Relaxed structures from a DFT study of an O vacancy holding one H in amorphous In-Ga oxide (In:Ga = 2:1)

They can include metastable forms and reference structures, such as a clean host or a free molecule. Learned potentials proposed many of the starting structures, and made any amorphous part.

A periodic cell (Ga24HIn48O107, charge +1), relaxed in r2SCAN:
180
Lattice="13.1881 0 0 0 13.1881 0 0 0 13.1881" pbc="T T T"
In 2.516 0.751 0.171
In 8.184 1.017 0.166
O 11.93 10.614 0.334
In 0.731 11.165 0.334
O 10.131 12.968 0.312
O 7.504 7.356 0.375
O 10.527 8.193 0.555
O 2.332 6.935 0.657
O 3.619 3.611 0.849
O 8.179 10.247 0.94
O 2.631 11.875 0.866
In 11.818 0.959 0.96
Ga 8.8 8.5 0.996
O 0.646 0.387 1.127
In 9.949 4.065 1.132
Ga 4.068 10.721 1.057
O 6.318 1.968 1.245
O 11.795 3.038 1.311
O 7.555 4.786 1.425
Ga 0.116 4.047 1.543
O 0.385 8.83 1.468
Ga 0.78 7.046 1.639
Ga 11.726 9.272 1.61
O 8.965 2.354 1.798
O 7.655 12.926 1.791
O 5.651 8.45 1.868
O 3.571 0.919 2.016
O 12.731 5.774 2.038
In 9.404 11.871 2.115
In 3.647 7.632 2.236
In 5.677 0.226 2.391
Ga 7.07 3.26 2.376
In 6.838 6.635 2.396
O 5.18 11.322 2.436
O 4.774 5.973 2.536
O 0.567 11.263 2.643
O 3.115 9.612 2.653
O 9.99 5.339 2.787
O 8.313 8.248 2.792
O 10.86 10.494 2.845
O 10.896 0.197 2.877
In 3.331 2.927 2.892
O 1.274 3.658 2.876
In 6.803 9.988 2.868
In 1.886 12.99 3.007
O 11.648 8.107 3.195
O 5.403 3.435 3.386
O 1.713 7.208 3.38
Ga 11.406 6.283 3.491
In 1.081 9.394 3.542
In 9.646 1.738 3.694
O 8.456 10.803 3.896
In 12.147 11.943 3.996
O 7.923 3.073 4.089
In 9.856 8.908 4.071
Ga 3.923 10.294 4.196
In 1.303 5.201 4.309
Ga 4.995 5.222 4.265
O 6.949 5.797 4.267
O 0.352 0.231 4.405
O 5.708 0.612 4.406
O 2.657 1.466 4.433
O 3.029 11.845 4.519
O 3.233 4.431 4.555
In 8.898 4.978 4.62
O 10.583 3.358 4.661
O 5.584 9.757 4.693
O 12.53 5.649 4.822
O 9.993 6.849 4.961
O 8.896 0.446 5.152
In 6.192 2.505 5.213
O 0.019 10.301 5.154
O 4.627 6.845 5.355
O 2.615 9.389 5.352
In 4.032 0.199 5.609
Ga 1.187 1.288 5.678
In 8.987 11.577 5.825
O 11.11 11.885 5.897
O 5.472 4.38 6.033
In 2.854 7.464 6.119
O 9.868 9.444 6.106
Ga 11.359 3.029 6.237
O 1.592 5.839 6.384
O 7.293 8.023 6.402
Ga 6.349 9.552 6.35
In 1.563 11.101 6.386
O 12.487 1.554 6.58
O 4.556 2.002 6.614
In 6.258 6.218 6.63
O 1.57 2.855 6.665
In 3.432 3.834 6.653
O 8.305 5.362 6.741
Ga 8.879 1.181 6.813
In 12.716 6.358 6.775
O 7.192 11.121 6.783
O 2.059 13.131 6.782
In 9.27 7.45 6.866
In 11.798 9.989 6.858
O 7.32 2.124 7.016
O 9.952 2.577 7.325
O 4.723 12.303 7.322
O 12.141 4.243 7.429
O 12.944 8.341 7.395
In 11.69 13.075 7.72
O 9.486 12.905 7.778
O 13.016 11.439 7.916
O 10.889 6.725 8.005
In 8.373 3.786 8.138
O 5.424 9.548 8.094
O 2.87 7.613 8.157
In 0.274 2.73 8.29
O 2.429 10.563 8.289
In 5.666 1.81 8.371
Ga 6.119 11.521 8.356
O 3.672 4.72 8.53
O 5.883 6.509 8.71
Ga 3.604 9.191 8.672
In 3.17 12.678 8.684
O 8.64 8.19 8.912
O 11.053 9.651 8.906
Ga 11.422 5.087 9.047
O 13.084 6.138 9.048
In 2.005 5.8 9.114
O 6.511 0.053 9.181
Ga 12.2 8.002 9.213
O 12.479 1.151 9.311
O 3.846 1.417 9.32
O 6.552 3.517 9.291
O 9.552 4.943 9.458
O 7.795 10.868 9.454
O 8.741 2.022 9.649
In 6.584 8.21 9.588
Ga 9.374 9.816 9.586
In 8.511 12.936 9.749
O 1.476 3.516 9.809
Ga 9.274 6.708 9.948
In 0.737 10.813 9.874
O 1.57 12.74 9.929
In 5.243 5.081 10.138
O 4.578 11.594 10.055
O 11.802 3.7 10.237
O 0.312 8.817 10.296
O 3.791 8.857 10.457
O 10.422 12.989 10.47
Ga 2.948 2.371 10.576
In 10.593 1.968 10.715
O 10.904 7.245 10.656
Ga 0.209 0.458 10.852
Ga 7.643 2.857 10.932
O 7.715 6.721 10.866
O 2.08 6.279 11.128
O 3.904 3.793 11.271
In 5.536 13.066 11.283
O 6.314 9.216 11.376
O 9.511 10.11 11.422
Ga 4.002 10.42 11.48
O 12.916 11.983 11.548
O 1.532 1.666 11.642
In 0.17 3.391 11.556
In 1.998 8.258 11.583
O 6.561 1.639 11.763
O 6.629 4.196 11.789
O 1.996 10.384 11.761
O 7.696 12.635 11.795
O 12.19 1.57 12.048
In 10.877 11.615 11.999
O 4.039 1.149 12.078
O 4.838 6.219 12.067
In 7.555 10.652 12.128
O 9.128 2.649 12.225
Ga 11.171 6.911 12.482
In 7.882 5.566 12.582
In 2.992 5.198 12.747
H 12.702 6.787 12.722
O 5.13 11.422 12.688
O 9.986 5.503 12.801
In 5.534 7.967 12.847
In 5.171 2.865 12.852
O 0.945 4.372 13.122
O 3.855 9.197 13.145

A periodic cell (Ga24HIn48O107, charge +1), relaxed in HSE06:
180
Lattice="13.1881 0 0 0 13.1881 0 0 0 13.1881" pbc="T T T"
In 2.513 0.728 0.168
In 8.191 1.017 0.173
O 11.949 10.604 0.319
In 0.724 11.191 0.349
O 10.147 12.963 0.323
O 7.481 7.348 0.377
O 10.502 8.21 0.533
O 2.328 6.912 0.684
O 2.637 11.866 0.847
O 3.655 3.652 0.859
O 8.177 10.242 0.93
In 11.821 0.967 0.958
Ga 8.777 8.49 0.994
O 0.634 0.351 1.098
Ga 4.085 10.727 1.058
In 9.968 4.067 1.157
O 6.312 1.972 1.263
O 11.815 3.041 1.305
O 7.529 4.797 1.437
Ga 0.132 4.061 1.535
O 0.368 8.832 1.514
Ga 11.711 9.272 1.602
Ga 0.78 7.055 1.66
O 8.979 2.366 1.796
O 7.676 12.944 1.794
O 5.648 8.456 1.857
O 3.547 0.931 2.013
O 12.736 5.776 2.04
In 9.411 11.875 2.113
In 3.642 7.65 2.208
In 5.692 0.234 2.399
Ga 7.047 3.277 2.384
In 6.811 6.638 2.401
O 5.212 11.339 2.413
O 4.76 6.013 2.587
O 3.134 9.617 2.675
O 0.591 11.279 2.651
O 9.992 5.314 2.809
O 8.293 8.249 2.788
O 10.866 10.505 2.838
O 10.897 0.206 2.878
In 3.335 2.942 2.893
O 1.298 3.698 2.867
In 6.799 9.986 2.857
In 1.904 12.994 3.019
O 11.581 8.09 3.167
O 5.388 3.447 3.403
O 1.713 7.231 3.387
Ga 11.396 6.275 3.499
In 1.107 9.417 3.54
In 9.635 1.739 3.69
O 8.457 10.799 3.874
In 12.16 11.952 3.984
O 7.909 3.07 4.083
In 9.839 8.899 4.057
Ga 3.928 10.282 4.227
In 1.317 5.234 4.304
Ga 4.989 5.235 4.294
O 6.945 5.797 4.265
O 0.362 0.237 4.395
O 5.7 0.633 4.402
O 2.667 1.467 4.436
O 3.064 11.852 4.509
O 3.227 4.435 4.581
In 8.878 4.974 4.625
O 10.561 3.341 4.678
O 5.596 9.751 4.693
O 12.54 5.66 4.818
O 9.97 6.835 4.965
O 0.042 10.31 5.147
O 8.906 0.448 5.154
In 6.189 2.513 5.22
O 4.635 6.837 5.419
O 2.628 9.393 5.376
In 4.04 0.201 5.613
Ga 1.203 1.279 5.677
In 8.998 11.579 5.79
O 11.11 11.872 5.873
O 5.472 4.375 6.045
In 2.867 7.474 6.149
O 9.871 9.433 6.079
Ga 11.352 3.019 6.245
Ga 6.363 9.535 6.349
O 1.585 5.877 6.367
O 7.293 8.002 6.447
In 1.563 11.094 6.399
O 12.487 1.549 6.572
O 4.566 1.997 6.623
O 1.584 2.828 6.685
In 3.436 3.817 6.659
In 6.259 6.199 6.665
O 7.21 11.111 6.744
Ga 8.879 1.178 6.816
O 8.291 5.345 6.751
In 12.719 6.351 6.768
In 11.794 9.986 6.832
O 2.071 13.111 6.77
In 9.276 7.44 6.863
O 7.318 2.113 7.017
O 9.941 2.578 7.324
O 4.737 12.312 7.329
O 12.15 4.225 7.432
O 12.919 8.334 7.363
In 11.696 13.076 7.695
O 9.511 12.915 7.779
O 13 11.433 7.896
O 10.896 6.718 7.996
In 8.371 3.773 8.147
O 5.446 9.563 8.101
O 2.88 7.636 8.178
In 0.279 2.716 8.287
O 2.435 10.568 8.287
Ga 6.164 11.531 8.312
In 5.671 1.794 8.375
O 3.649 4.729 8.522
O 5.875 6.496 8.738
Ga 3.628 9.215 8.681
In 3.181 12.678 8.69
O 8.649 8.178 8.925
O 11.042 9.635 8.872
Ga 11.436 5.075 9.044
O 13.095 6.136 9.025
In 2.007 5.812 9.116
O 6.518 0.041 9.18
Ga 12.186 8.003 9.178
O 12.473 1.148 9.293
O 3.851 1.417 9.325
O 6.545 3.503 9.294
O 9.567 4.939 9.431
O 7.823 10.888 9.409
In 6.609 8.179 9.598
Ga 9.377 9.817 9.57
O 8.734 2.026 9.654
O 1.465 3.489 9.813
In 8.516 12.938 9.753
Ga 9.288 6.69 9.949
In 0.721 10.826 9.855
O 1.548 12.739 9.889
O 4.519 11.63 10.093
In 5.239 5.062 10.15
O 0.307 8.831 10.244
O 11.799 3.703 10.256
O 3.788 8.893 10.47
O 10.399 13.017 10.506
Ga 2.946 2.363 10.58
In 10.585 1.976 10.724
O 10.912 7.226 10.655
Ga 0.199 0.454 10.833
Ga 7.629 2.836 10.941
O 7.737 6.688 10.87
O 2.082 6.297 11.124
O 3.895 3.791 11.275
In 5.53 13.058 11.296
O 6.374 9.191 11.371
O 9.52 10.147 11.395
In 1.973 8.274 11.51
Ga 3.942 10.456 11.498
O 12.906 11.98 11.518
O 1.534 1.638 11.639
In 0.173 3.366 11.553
O 6.551 1.626 11.782
O 6.627 4.182 11.797
O 1.964 10.373 11.769
O 7.678 12.624 11.793
O 12.19 1.57 12.04
In 10.884 11.627 12.002
O 4.037 1.15 12.094
O 4.835 6.229 12.057
In 7.573 10.65 12.125
O 9.115 2.618 12.22
Ga 11.149 6.905 12.487
In 7.866 5.558 12.598
In 2.994 5.209 12.746
H 12.683 6.783 12.739
O 5.119 11.412 12.681
O 9.966 5.496 12.83
In 5.524 7.983 12.826
In 5.163 2.858 12.859
O 0.955 4.349 13.106
O 3.856 9.201 13.161

A periodic cell (Ga24In48O108), relaxed in r2SCAN:
180
Lattice="13.1881 0 0 0 13.1881 0 0 0 13.1881" pbc="T T T"
In 2.527 0.777 0.177
In 8.226 1.008 0.236
O 12.005 10.531 0.309
In 0.754 11.231 0.322
O 10.113 12.853 0.325
O 7.491 7.362 0.402
O 10.543 8.188 0.619
O 2.386 6.854 0.753
O 2.66 11.869 0.837
O 3.717 3.582 0.906
In 11.805 0.922 1.005
Ga 0.562 6.959 0.982
Ga 8.798 8.504 1.012
O 8.152 10.234 0.963
Ga 4.077 10.704 1.042
In 9.964 4.04 1.1
O 0.649 0.347 1.157
O 11.83 3.038 1.24
O 6.346 1.975 1.325
Ga 0.203 3.975 1.354
O 7.567 4.787 1.457
O 0.414 8.723 1.516
Ga 11.779 9.266 1.649
O 9.033 2.315 1.829
O 7.645 12.909 1.831
O 5.606 8.457 1.883
O 3.551 0.899 2.063
O 12.975 5.721 2.128
In 9.39 11.837 2.133
In 3.583 7.613 2.344
In 5.664 0.224 2.421
Ga 7.051 3.29 2.428
In 6.81 6.649 2.404
O 5.175 11.319 2.429
O 4.76 5.965 2.527
O 1.307 3.542 2.733
O 3.109 9.62 2.665
O 0.561 11.229 2.659
O 10.078 5.288 2.791
O 8.31 8.238 2.807
O 10.868 10.468 2.849
O 10.902 0.169 2.897
In 3.344 2.888 2.924
In 6.797 9.994 2.866
In 1.861 13.001 3.032
O 11.663 8.082 3.225
O 5.385 3.462 3.432
Ga 11.469 6.257 3.494
In 1.073 9.331 3.528
In 9.678 1.746 3.722
O 1.93 7.297 3.843
O 8.461 10.794 3.911
In 1.274 5.235 3.988
In 12.143 11.912 4.04
O 7.933 3.095 4.115
In 9.86 8.876 4.077
Ga 3.925 10.346 4.192
Ga 4.966 5.245 4.272
O 6.958 5.802 4.259
O 5.695 0.657 4.433
O 0.337 0.206 4.465
O 2.614 1.505 4.487
O 3.149 4.48 4.535
O 3.085 11.928 4.474
In 8.913 4.998 4.615
O 10.624 3.328 4.735
O 5.598 9.818 4.697
O 12.615 5.607 4.813
O 10.03 6.817 4.986
O 8.882 0.47 5.149
In 6.165 2.552 5.247
O 0.03 10.267 5.157
O 4.63 6.879 5.313
O 2.692 9.527 5.441
In 4.019 0.246 5.642
Ga 1.159 1.262 5.75
In 8.996 11.599 5.831
In 2.768 7.472 5.916
O 11.093 11.85 5.939
O 5.42 4.432 6.03
O 9.874 9.417 6.095
Ga 11.347 2.958 6.334
O 7.282 8.071 6.416
Ga 6.366 9.62 6.352
In 1.555 11.116 6.408
O 4.51 2.069 6.632
In 3.345 3.871 6.64
O 1.665 5.76 6.649
In 6.207 6.282 6.632
O 12.434 1.474 6.733
O 8.259 5.419 6.726
Ga 8.83 1.229 6.798
O 1.539 2.783 6.785
In 12.761 6.262 6.759
In 11.824 9.929 6.83
O 7.201 11.189 6.805
O 2.096 13.114 6.79
In 9.266 7.476 6.897
O 7.26 2.139 7.046
O 13.005 8.249 7.341
O 9.85 2.653 7.355
O 12.134 4.203 7.52
O 4.807 12.55 7.459
O 9.406 12.977 7.765
O 10.94 6.656 7.94
O 12.998 11.397 7.901
O 2.991 7.723 7.971
In 11.591 12.983 7.961
In 8.275 3.857 8.098
O 5.451 9.646 8.086
O 2.456 10.669 8.332
In 5.587 1.744 8.392
In 0.249 2.678 8.412
Ga 6.169 11.588 8.424
O 3.788 4.702 8.543
Ga 3.639 9.285 8.596
O 5.951 6.52 8.743
In 2.169 5.957 8.835
O 11.072 9.477 8.812
In 3.14 12.768 8.766
O 8.682 8.244 8.918
Ga 11.312 5.122 9.016
O 13.125 6.158 9.232
Ga 12.242 7.993 9.174
O 6.585 0.109 9.3
O 3.778 1.506 9.431
O 6.617 3.416 9.355
O 12.221 1.294 9.488
O 9.454 4.968 9.454
O 7.771 10.852 9.524
In 6.637 8.284 9.565
Ga 9.532 10.025 9.649
O 1.329 12.949 9.709
O 1.437 3.696 9.786
In 8.621 12.963 9.8
O 8.961 1.927 9.889
In 0.729 10.925 9.871
Ga 9.219 6.766 9.963
O 10.469 11.959 9.951
O 4.592 11.648 10.081
In 5.281 5.06 10.156
O 0.34 8.886 10.211
O 3.803 8.86 10.373
O 11.832 4.083 10.467
Ga 2.761 2.547 10.568
O 10.893 7.219 10.615
In 10.739 2.393 10.946
O 7.697 6.764 10.919
Ga 0.154 0.587 10.973
Ga 7.702 2.846 10.971
O 2.143 6.291 11.003
In 0.332 5.083 11.194
O 3.92 3.78 11.32
In 1.995 8.329 11.426
O 6.258 9.219 11.373
In 5.636 13.045 11.355
O 9.524 9.936 11.532
Ga 4.076 10.4 11.453
O 12.977 11.995 11.579
O 1.563 1.635 11.689
O 2.056 10.457 11.659
O 6.628 4.181 11.791
O 7.854 12.608 11.816
O 6.713 1.609 11.881
In 10.923 11.542 12.003
O 11.937 1.225 12.113
O 4.87 6.223 12.084
In 7.581 10.613 12.106
O 4.203 1.038 12.267
O 9.156 2.849 12.368
Ga 11.046 7.008 12.442
O 12.864 6.783 12.544
In 7.859 5.561 12.608
O 5.237 11.356 12.699
In 3.143 5.18 12.845
O 9.958 5.567 12.835
In 5.211 2.8 12.873
In 5.518 7.984 12.88
O 1.088 4.393 12.997
O 3.819 9.203 13.093

A periodic cell (Ga24HIn48O107, net moment 1 μB), relaxed in r2SCAN:
180
Lattice="13.1881 0 0 0 13.1881 0 0 0 13.1881" pbc="T T T"
In 2.477 0.956 0.226
In 8.307 0.958 0.215
O 12.059 10.444 0.176
In 0.788 11.25 0.302
O 7.483 7.39 0.42
O 2.753 11.992 0.462
O 10.291 12.825 0.455
O 10.489 8.155 0.604
Ga 4.402 11.194 0.723
O 3.579 3.493 0.86
Ga 0.725 6.811 0.945
O 2.566 6.817 0.97
Ga 8.768 8.549 1
O 8.173 10.286 0.983
In 11.864 0.949 1.052
In 9.908 4.072 1.079
O 11.803 3.078 1.243
O 0.704 0.403 1.252
O 6.355 1.974 1.309
O 0.396 8.59 1.398
Ga 0.132 4.035 1.469
O 7.547 4.783 1.48
Ga 11.779 9.218 1.529
O 9.008 2.36 1.844
O 7.778 12.997 1.915
O 5.602 8.442 1.952
O 3.6 0.858 2.057
O 12.964 5.773 2.181
In 9.464 11.837 2.167
In 5.772 0.241 2.443
Ga 7.111 3.251 2.434
In 6.853 6.655 2.447
O 5.19 11.384 2.373
O 4.832 5.893 2.541
In 3.678 7.567 2.612
O 0.64 11.188 2.552
O 1.292 3.543 2.772
O 10.098 5.301 2.79
O 8.322 8.245 2.803
In 6.788 10.031 2.849
O 10.947 10.439 2.791
In 3.346 2.854 2.939
O 10.983 0.201 2.96
O 2.999 9.47 2.963
In 1.931 12.957 3.058
O 11.744 8.098 3.24
O 5.41 3.39 3.427
In 0.928 9.188 3.421
Ga 11.498 6.263 3.512
In 9.713 1.744 3.71
O 8.507 10.776 3.869
O 1.863 7.24 4
In 9.891 8.863 4.04
In 12.206 11.871 3.989
O 7.96 3.082 4.144
In 1.28 5.172 4.133
Ga 5.012 5.17 4.27
O 6.997 5.775 4.295
Ga 3.874 10.24 4.375
O 0.404 0.118 4.481
O 5.734 0.606 4.466
O 2.652 1.446 4.477
O 3.184 4.416 4.541
O 3.077 11.864 4.538
In 8.963 4.977 4.64
O 10.664 3.319 4.737
O 5.632 9.839 4.658
O 12.582 5.546 4.861
O 10.061 6.81 4.993
O 8.889 0.443 5.096
O 0.152 10.21 5.123
In 6.199 2.51 5.252
O 4.612 6.851 5.256
In 4.055 0.189 5.657
Ga 1.189 1.211 5.739
In 9.061 11.578 5.773
O 11.147 11.796 5.845
O 3.015 9.548 5.922
O 5.453 4.396 6.027
In 2.767 7.439 5.97
O 9.871 9.396 6.049
Ga 11.383 2.942 6.341
O 7.312 8.047 6.318
Ga 6.393 9.592 6.306
In 1.586 11.084 6.445
O 4.533 2.024 6.628
In 3.39 3.829 6.643
In 6.251 6.263 6.579
Ga 8.866 1.184 6.744
O 12.466 1.437 6.732
O 1.557 2.774 6.703
O 1.653 5.694 6.659
O 7.245 11.181 6.692
O 8.294 5.384 6.762
In 12.758 6.225 6.8
In 11.818 9.938 6.769
O 2.129 13.096 6.818
In 9.265 7.481 6.9
O 7.289 2.072 7.046
O 9.876 2.598 7.318
O 12.923 8.233 7.329
O 4.834 12.526 7.515
O 12.132 4.177 7.577
O 9.439 12.922 7.694
O 12.992 11.374 7.877
O 10.917 6.655 7.992
O 2.882 7.692 8.019
O 5.476 9.693 8.012
In 8.317 3.775 8.117
In 11.622 12.999 8.062
Ga 6.317 11.582 8.292
In 5.628 1.676 8.368
In 0.321 2.632 8.352
O 2.404 10.658 8.449
O 3.807 4.651 8.525
Ga 3.636 9.278 8.455
O 5.836 6.527 8.653
O 10.866 9.482 8.687
In 3.102 12.74 8.784
In 2.196 5.904 8.854
O 8.486 8.152 8.96
Ga 11.331 5.119 9.101
Ga 12.019 7.993 9.091
O 6.59 0.034 9.342
O 6.613 3.368 9.347
O 13.096 6.111 9.29
O 7.816 10.921 9.44
O 3.85 1.442 9.453
O 12.251 1.424 9.513
O 9.466 4.907 9.461
Ga 9.334 9.787 9.627
O 1.543 3.597 9.73
In 6.343 8.252 9.671
O 1.269 13.022 9.692
In 8.727 12.95 9.743
O 8.945 1.964 9.811
In 0.625 10.957 9.867
O 10.732 12.283 9.937
Ga 9.033 6.65 9.974
In 5.349 5.026 10.097
O 4.106 8.771 10.195
O 13.175 8.936 10.186
O 4.281 11.689 10.323
O 11.78 4.123 10.62
O 10.689 7.222 10.626
Ga 2.899 2.464 10.673
O 7.441 6.519 10.81
In 10.718 2.353 10.93
Ga 0.145 0.66 10.998
Ga 7.687 2.746 10.986
O 2.104 6.212 11.019
In 0.471 4.767 11.119
In 5.421 13.158 11.241
O 3.918 3.895 11.319
Ga 3.745 10.216 11.276
In 1.364 8.158 11.52
O 6.511 9.231 11.486
O 9.533 10.024 11.457
O 1.887 10.202 11.546
O 13.053 12.069 11.644
O 1.468 1.821 11.742
O 6.589 4.048 11.812
O 8.472 12.677 11.805
O 6.703 1.472 11.883
In 10.909 11.632 11.964
O 4.023 1.268 12.102
In 7.618 10.832 12.145
O 11.946 1.276 12.154
O 5.029 6.256 12.257
O 9.136 2.757 12.355
Ga 10.9 6.919 12.432
In 7.619 5.572 12.646
H 12.468 6.722 12.681
O 9.754 5.541 12.794
In 5.223 2.805 12.907
In 3.257 5.273 12.896
O 5.801 11.89 12.858
In 5.532 8.12 12.959
O 4.088 9.618 13.007
O 0.921 4.872 13.157

A periodic cell (Ga24HIn48O107, net moment 1 μB), relaxed in HSE06:
180
Lattice="13.1881 0 0 0 13.1881 0 0 0 13.1881" pbc="T T T"
In 2.448 0.846 0.209
In 8.338 0.958 0.212
O 12.093 10.378 0.187
O 7.479 7.314 0.445
In 0.688 11.373 0.437
O 2.72 11.926 0.44
O 10.312 12.714 0.436
O 10.465 8.17 0.566
Ga 4.39 11.165 0.716
O 3.709 3.62 0.918
O 2.583 6.846 0.952
Ga 0.754 6.915 0.975
Ga 8.744 8.515 0.994
O 8.162 10.257 0.991
In 11.732 1.011 1.058
O 11.934 3.136 1.102
In 9.99 4.01 1.092
O 0.623 0.36 1.231
O 6.395 2.014 1.356
Ga 0.227 4.088 1.382
O 7.553 4.755 1.481
O 0.4 8.636 1.539
Ga 11.761 9.187 1.567
O 9.512 2.098 1.682
O 5.622 8.451 1.906
O 7.802 13.006 1.911
O 3.535 0.893 2.042
O 13.026 5.796 2.149
In 9.483 11.811 2.158
O 5.216 11.409 2.347
In 5.807 0.25 2.446
Ga 6.867 3.394 2.479
In 6.847 6.656 2.459
In 3.692 7.632 2.538
O 4.827 5.962 2.624
O 0.663 11.244 2.631
O 1.33 3.603 2.733
O 10.119 5.198 2.804
O 8.3 8.235 2.801
In 6.791 10.034 2.825
O 10.958 10.419 2.811
In 3.31 2.878 2.939
O 3.056 9.532 2.907
O 10.979 0.127 2.986
In 1.906 13.028 3.106
O 11.609 8.027 3.18
O 5.303 3.432 3.498
Ga 11.461 6.226 3.52
In 1.033 9.279 3.47
In 9.669 1.678 3.692
O 8.504 10.772 3.851
O 7.923 3.014 3.99
O 1.917 7.292 3.98
In 9.865 8.844 4.03
In 12.201 11.877 4.017
In 1.284 5.248 4.058
O 7.001 5.688 4.25
Ga 4.957 5.228 4.343
Ga 3.904 10.302 4.337
O 5.701 0.664 4.445
O 0.384 0.144 4.519
O 2.626 1.487 4.496
O 3.136 11.93 4.493
O 3.136 4.471 4.598
In 8.945 4.915 4.628
O 5.642 9.832 4.635
O 10.566 3.256 4.78
O 12.608 5.569 4.841
O 10.025 6.742 4.983
O 8.873 0.443 5.13
O 0.142 10.217 5.139
In 6.196 2.528 5.269
O 4.645 6.856 5.371
In 4.046 0.227 5.664
In 9.061 11.577 5.748
Ga 1.177 1.221 5.781
O 2.94 9.577 5.795
O 11.126 11.761 5.848
In 2.78 7.474 5.958
O 9.868 9.352 6.025
O 5.447 4.396 6.051
O 7.302 8.011 6.329
Ga 6.419 9.579 6.278
Ga 11.347 2.916 6.363
In 1.566 11.083 6.468
O 4.526 2.046 6.645
In 3.365 3.839 6.673
O 1.638 5.78 6.697
In 6.245 6.235 6.667
O 7.261 11.178 6.658
Ga 8.864 1.177 6.78
O 12.449 1.438 6.762
O 1.556 2.762 6.763
O 8.263 5.34 6.756
In 12.747 6.223 6.795
In 11.792 9.932 6.776
O 2.134 13.082 6.812
In 9.255 7.447 6.871
O 7.282 2.074 7.039
O 12.881 8.227 7.324
O 9.856 2.595 7.365
O 4.852 12.576 7.516
O 12.115 4.175 7.557
O 9.461 12.927 7.719
O 12.983 11.358 7.885
O 10.89 6.649 7.977
O 2.923 7.77 7.99
O 5.5 9.731 7.952
In 8.294 3.768 8.14
In 11.627 12.987 8.11
Ga 6.336 11.591 8.263
In 5.619 1.648 8.369
In 0.288 2.648 8.378
O 2.446 10.668 8.411
O 3.76 4.711 8.53
Ga 3.706 9.321 8.461
O 5.891 6.482 8.727
O 10.833 9.475 8.671
In 2.197 6.019 8.827
In 3.105 12.742 8.792
O 8.479 8.148 8.962
Ga 11.314 5.115 9.081
Ga 11.99 7.995 9.08
O 6.597 0.035 9.348
O 13.068 6.108 9.258
O 6.59 3.349 9.355
O 9.455 4.914 9.45
O 7.824 10.936 9.404
O 3.854 1.428 9.485
O 12.25 1.405 9.522
Ga 9.317 9.797 9.619
In 6.386 8.227 9.714
O 1.259 12.986 9.687
O 8.931 1.95 9.838
O 1.517 3.535 9.775
In 8.733 12.941 9.763
In 0.661 10.934 9.866
Ga 9.05 6.658 9.97
O 10.731 12.27 9.963
In 5.296 5.008 10.134
O 4.273 8.798 10.148
O 13.119 8.947 10.186
O 4.29 11.702 10.321
O 11.791 4.103 10.579
O 10.705 7.2 10.631
Ga 2.869 2.432 10.699
In 10.703 2.362 10.937
O 2.055 6.29 10.949
O 7.514 6.552 10.886
Ga 0.117 0.623 11.007
Ga 7.652 2.738 10.99
In 0.471 4.806 11.064
O 3.88 3.873 11.332
Ga 3.799 10.195 11.25
In 5.421 13.164 11.25
O 1.963 10.117 11.393
O 9.526 10.055 11.441
In 1.27 8.177 11.548
O 6.599 9.214 11.519
O 13.08 12.029 11.662
O 1.465 1.728 11.761
O 6.562 4.072 11.814
O 8.403 12.704 11.809
O 6.673 1.489 11.92
In 10.957 11.571 11.961
O 11.88 1.223 12.14
O 4.019 1.259 12.148
O 4.944 6.297 12.15
In 7.626 10.85 12.181
O 9.094 2.791 12.335
Ga 10.907 6.909 12.44
In 7.716 5.507 12.649
H 12.478 6.709 12.709
O 9.812 5.502 12.844
O 5.775 11.876 12.846
In 5.214 2.803 12.919
In 3.242 5.287 12.873
In 5.57 8.089 12.921
O 4.131 9.596 12.978
O 1.015 4.868 13.068
